Relaxed point defects in TeTa2O8 (P21/c)

Each is one defect in a periodic cell, named by the atoms that it adds and removes. Nearby atoms may have rearranged, and its site needn't be the most stable one. Unless it was free, the lattice is the bulk crystal's, which may come from another functional.

One O vacancy (O63Ta16Te8), relaxed in r2SCAN:
87
Lattice="-0.9477 0 10.7411 -8.4904 0 -16.0612 2.3693 -9.7847 -26.8528" pbc="T T T"
Te -6.525 -9.741 -37.62
O -6.138 -8.246 -36.323
Te -6.802 -7.301 -34.858
O -6.392 -8.804 -33.688
O -3.793 -8.234 -32.55
O -1.627 -8.953 -31.294
O -6.62 -8.274 -30.998
O -4.049 -8.908 -29.869
O -5.552 -6.718 -29.197
Ta -3.766 -7.37 -28.701
O -1.864 -8.19 -28.609
O -4.318 -8.28 -27.203
O 0.603 -9.119 -27.125
Te -7.519 -4.868 -26.821
O -5.756 -5.537 -26.546
O -2.045 -8.932 -25.937
O -3.289 -6.508 -25.047
Ta -1.379 -7.358 -24.939
O -4.497 -8.883 -24.498
O 0.419 -8 -24.431
O -5.975 -6.632 -23.797
O -2.301 -8.186 -23.252
Ta -4.269 -7.339 -23.347
O -7.29 -3.986 -23.097
O -3.539 -5.743 -22.359
Ta -1.596 -9.773 -22.25
O 0.043 -9.138 -21.694
Te -7.979 -4.806 -21.53
O -1.364 -6.444 -21.091
O -6.257 -5.53 -21.144
Ta -4.495 -4.922 -20.658
O -7.558 -3.343 -20.363
O -3.809 -6.512 -19.674
Ta -1.828 -7.373 -19.58
O -4.976 -4.013 -19.133
O -0.104 -7.954 -19.045
Te -8.241 -2.413 -18.803
O -1.632 -5.806 -18.413
O -7.842 -3.973 -17.682
O 1.009 -6.372 -17.238
O -4.027 -5.766 -16.978
Ta -2.069 -4.883 -16.888
O -5.205 -3.361 -16.447
O -1.814 -6.436 -15.711
Ta -4.969 -4.91 -15.291
O -3.022 -4.067 -15.19
O -8.045 -3.33 -15
O 0.714 -5.691 -14.628
O -5.444 -4 -13.765
Te 1.158 -7.144 -13.579
O -6.942 -1.777 -13.126
O -2.054 -5.799 -13.037
Ta -5.226 -2.431 -12.604
O -3.261 -3.296 -12.506
O 0.572 -6.465 -11.883
Ta -2.561 -4.882 -11.519
O -0.808 -4.261 -11.059
O -5.688 -3.362 -11.088
O -7.089 -0.783 -10.334
Ta -5.45 -0.062 -9.902
O -3.504 -4.057 -9.819
O 0.305 -5.788 -9.204
O -4.716 -1.625 -8.908
Ta -2.773 -2.468 -8.817
O -1.039 -3.139 -8.414
O -7.418 -1.805 -7.72
O -2.522 -0.915 -7.673
Ta -5.686 -2.441 -7.236
O -3.731 -3.304 -7.134
O -5.016 -0.858 -6.244
O -1.28 -4.201 -5.719
O -2.828 -1.579 -5.003
O -7.673 -0.64 -5.046
Ta -5.929 -0.024 -4.557
O -5.218 -1.609 -3.557
Ta -3.271 -2.462 -3.463
O -1.519 -3.075 -3
O -3.024 -0.89 -2.312
O -0.42 -1.498 -1.169
O -5.435 -0.854 -0.87
Ta -3.494 -0.008 -0.766
O -3.255 -1.559 0.378
O -0.648 -0.896 1.551
Te -0.233 -2.438 2.642
O -0.9 -1.605 4.189
O -1.09 -0.912 6.858
Te -0.949 -0.003 10.712
